Relaxed surfaces of SrIr2 (Fd-3m)

Miller indices refer to the conventional cell with roughly a = 7.8 Å. A slab's termination, or an adsorbate's site, needn't be the most stable one. Unless it was free, the lattice is the bulk crystal's, which may come from another functional.

A (111) slab (24 Ir and 12 Sr atoms, net moment 2.7 μB), relaxed in r2SCAN:
36
Lattice="5.4449 0 0 0 9.4309 0 0 0 28.7373" pbc="T T F"
Sr 4.084 2.459 8.032
Ir 1.361 0.839 8.069
Sr 1.361 6.937 8.226
Ir 1.361 2.61 9.781
Ir 2.824 9.355 9.833
Ir 5.343 9.355 9.833
Ir 2.827 4.709 9.978
Ir 5.34 4.709 9.978
Ir 4.084 7.056 9.992
Sr 4.084 2.314 11.593
Sr 1.361 7.053 11.591
Ir 1.361 3.957 12.12
Ir 4.084 8.574 12.197
Sr 1.361 0.795 12.608
Sr 4.084 5.473 12.774
Ir 0.067 7.917 14.346
Ir 2.655 7.917 14.346
Ir 4.084 0.786 14.369
Ir 0.067 3.086 14.391
Ir 2.655 3.086 14.391
Ir 1.361 5.501 14.369
Sr 4.084 5.529 15.964
Sr 1.361 0.777 16.13
Ir 4.084 2.428 16.54
Ir 1.361 7.046 16.617
Sr 1.361 3.949 17.146
Sr 4.084 8.688 17.144
Ir 4.084 3.947 18.745
Ir 2.827 6.293 18.759
Ir 5.34 6.293 18.759
Ir 2.824 1.648 18.905
Ir 5.343 1.648 18.905
Ir 1.361 8.393 18.956
Sr 1.361 4.066 20.511
Ir 1.361 0.733 20.668
Sr 4.084 8.544 20.705

A (111) slab (12 Ir and 6 Sr atoms, net moment 1.6 μB), relaxed in r2SCAN with the first 8 atoms held:
18
Lattice="5.4449 0 0 -2.7225 4.7154 0 0 0 28.1816" pbc="T T F"
Sr 1.361 2.358 11.59
Ir -1.361 3.93 12.146
Sr 4.084 0.786 12.701
Ir 1.361 0.786 14.369
Ir 0 3.144 14.369
Ir 2.722 3.144 14.369
Sr 4.084 0.786 16.036
Ir 1.361 2.358 16.592
Ir 4.084 0.786 8.022
Sr 1.361 2.358 7.975
Ir -1.361 2.456 9.854
Ir -2.638 4.666 9.854
Ir -0.085 4.666 9.854
Sr -1.361 3.93 17.114
Ir -0.025 1.557 18.778
Ir 2.748 1.557 18.778
Ir 1.361 3.959 18.778
Sr -1.361 3.93 20.464

A (100) slab (24 Ir and 12 Sr atoms, net moment 0.8 μB), relaxed in r2SCAN:
36
Lattice="5.4449 0 0 0 10.8899 0 0 0 26.9504" pbc="T T F"
Ir 1.364 1.355 8.105
Ir 4.081 1.355 8.105
Sr 2.722 4.174 8.3
Sr 2.722 9.431 8.322
Ir 0 3.001 9.586
Ir 0 10.612 9.61
Ir 0 5.572 9.715
Ir 0 8.047 9.751
Sr 2.722 1.353 10.65
Sr 2.722 6.802 10.64
Ir 1.446 4.076 11.464
Ir 3.999 4.076 11.464
Ir 1.449 9.526 11.501
Ir 3.996 9.526 11.501
Sr 0 1.356 12.506
Sr 0 6.807 12.585
Ir 2.722 2.753 13.445
Ir 2.722 0 13.475
Ir 2.722 5.445 13.475
Ir 2.722 8.137 13.506
Sr 0 4.083 14.366
Sr 0 9.534 14.444
Ir 1.449 1.363 15.45
Ir 3.996 1.363 15.45
Ir 1.446 6.814 15.486
Ir 3.999 6.814 15.486
Sr 2.722 4.088 16.31
Sr 2.722 9.537 16.301
Ir 0 2.843 17.199
Ir 0 5.318 17.235
Ir 0 0.277 17.341
Ir 0 7.889 17.365
Sr 2.722 1.459 18.628
Sr 2.722 6.716 18.65
Ir 1.364 9.535 18.846
Ir 4.081 9.535 18.846

A (311) slab (40 Ir and 20 Sr atoms, net moment 1.7 μB), relaxed in r2SCAN:
60
Lattice="9.4309 0 0 3.1436 10.4262 0 0 0 27.0086" pbc="T T F"
Ir 3.718 5.955 8.149
Sr 7.166 2.147 8.22
Sr 8.916 7.24 8.229
Sr 3.718 2.94 8.739
Sr 5.47 8.476 8.751
Ir 1.539 5.042 9.042
Ir 6.022 5.281 9.001
Ir 2.477 7.95 9.025
Ir 8.023 10.402 8.983
Ir 9.358 0.149 9.109
Ir 10.026 2.58 9.103
Ir 8.455 4.567 9.843
Ir 10.2 9.701 9.951
Sr 2.403 0.685 10.922
Sr 3.949 5.92 11.021
Ir 7.105 6.502 11.043
Ir 5.504 1.289 11.101
Ir 6.21 3.711 11.066
Ir 7.885 8.894 11.09
Ir 1.663 3.74 11.245
Ir 3.261 9.003 11.231
Sr 10.237 6.859 11.481
Sr 8.589 1.686 11.556
Ir 5.511 8.297 12.242
Ir 3.906 3.062 12.26
Sr 8.602 4.521 13.179
Sr 10.19 9.727 13.21
Ir 1.565 2.335 13.499
Ir 6.261 2.38 13.531
Ir 2.358 4.976 13.504
Ir 3.151 7.617 13.51
Ir 7.886 7.573 13.477
Ir 3.93 10.189 13.504
Sr 3.956 0.226 13.799
Sr 5.544 5.431 13.829
Ir 10.241 6.891 14.749
Ir 8.636 1.656 14.767
Sr 3.909 3.094 15.528
Sr 5.558 8.267 15.453
Ir 1.454 0.95 15.778
Ir 3.052 6.212 15.763
Ir 6.262 1.058 15.919
Ir 7.937 6.241 15.942
Ir 8.642 8.664 15.908
Ir 7.041 3.451 15.965
Sr 10.197 4.033 15.988
Sr 11.743 9.267 16.087
Ir 3.946 0.251 17.058
Ir 5.691 5.385 17.166
Ir 4.121 7.372 17.906
Ir 4.788 9.804 17.899
Ir 2.238 2.003 17.983
Ir 8.125 4.671 18.008
Ir 3.176 4.91 17.966
Ir 9.267 9.977 18.026
Sr 8.676 1.476 18.257
Sr 10.428 7.013 18.27
Sr 5.231 2.712 18.779
Sr 6.981 7.806 18.788
Ir 10.429 3.997 18.86

A (331) slab (48 Ir and 24 Sr atoms, net moment 4 μB), relaxed in r2SCAN:
72
Lattice="10.8899 0 0 2.7225 11.8669 0 0 0 25.9994" pbc="T T F"
Ir 4.068 7.388 7.82
Sr 4.099 11.538 7.813
Sr 9.526 11.549 7.838
Ir 2.374 8.97 8.599
Ir 5.745 8.968 8.646
Ir 6.835 2.688 8.749
Ir 1.347 2.651 8.819
Ir 10.788 8.843 8.816
Ir 8.24 8.897 8.817
Sr 6.905 6.09 8.933
Sr 12.169 6.066 8.941
Sr 4.089 3.91 9.209
Sr 9.524 3.834 9.436
Ir 12.253 10.991 9.633
Ir 6.822 11.002 9.654
Ir 2.763 1.195 10.341
Ir 5.46 1.242 10.323
Ir 8.159 1.18 10.306
Ir 10.868 1.156 10.342
Ir 4.095 7.162 10.285
Ir 9.538 7.297 10.408
Ir 6.741 3.57 11.136
Sr 4.086 10.276 11.079
Ir 1.406 3.603 11.158
Sr 9.526 10.387 11.229
Sr 6.818 8.437 11.566
Sr 12.249 8.443 11.557
Ir 2.79 5.604 11.839
Ir 5.397 5.593 11.823
Ir 8.226 5.525 11.978
Ir 10.806 5.535 11.963
Ir 6.727 11.549 12.225
Ir 12.326 11.546 12.223
Sr 4.096 2.799 12.71
Sr 9.513 2.747 12.751
Ir 4.071 7.819 12.997
Ir 9.541 7.795 13.003
Sr 1.377 1.001 13.249
Sr 6.794 0.948 13.289
Ir 1.286 4.068 13.777
Ir 6.885 4.066 13.774
Ir 2.806 10.079 14.036
Ir 5.386 10.089 14.022
Ir 8.215 10.022 14.177
Ir 10.823 10.011 14.16
Sr 6.794 7.177 14.434
Sr 12.253 7.171 14.442
Ir 9.484 0.145 14.841
Sr 4.087 5.227 14.77
Ir 4.149 0.178 14.863
Sr 9.526 5.339 14.921
Ir 4.075 8.318 15.591
Ir 5.43 2.506 15.677
Ir 2.731 2.567 15.694
Ir 8.127 2.552 15.658
Ir 10.912 2.591 15.657
Ir 9.518 8.452 15.715
Ir 6.791 4.613 16.346
Ir 1.36 4.624 16.367
Sr 4.088 11.781 16.563
Sr 9.523 11.704 16.791
Sr 6.707 9.524 17.067
Sr 12.333 9.548 17.058
Ir 9.542 1.096 17.181
Ir 5.373 6.717 17.182
Ir 2.825 6.771 17.184
Ir 4.055 1.06 17.251
Ir 7.867 6.646 17.353
Ir 11.238 6.644 17.4
Sr 4.087 4.065 18.162
Sr 9.513 4.077 18.187
Ir 9.545 8.227 18.179
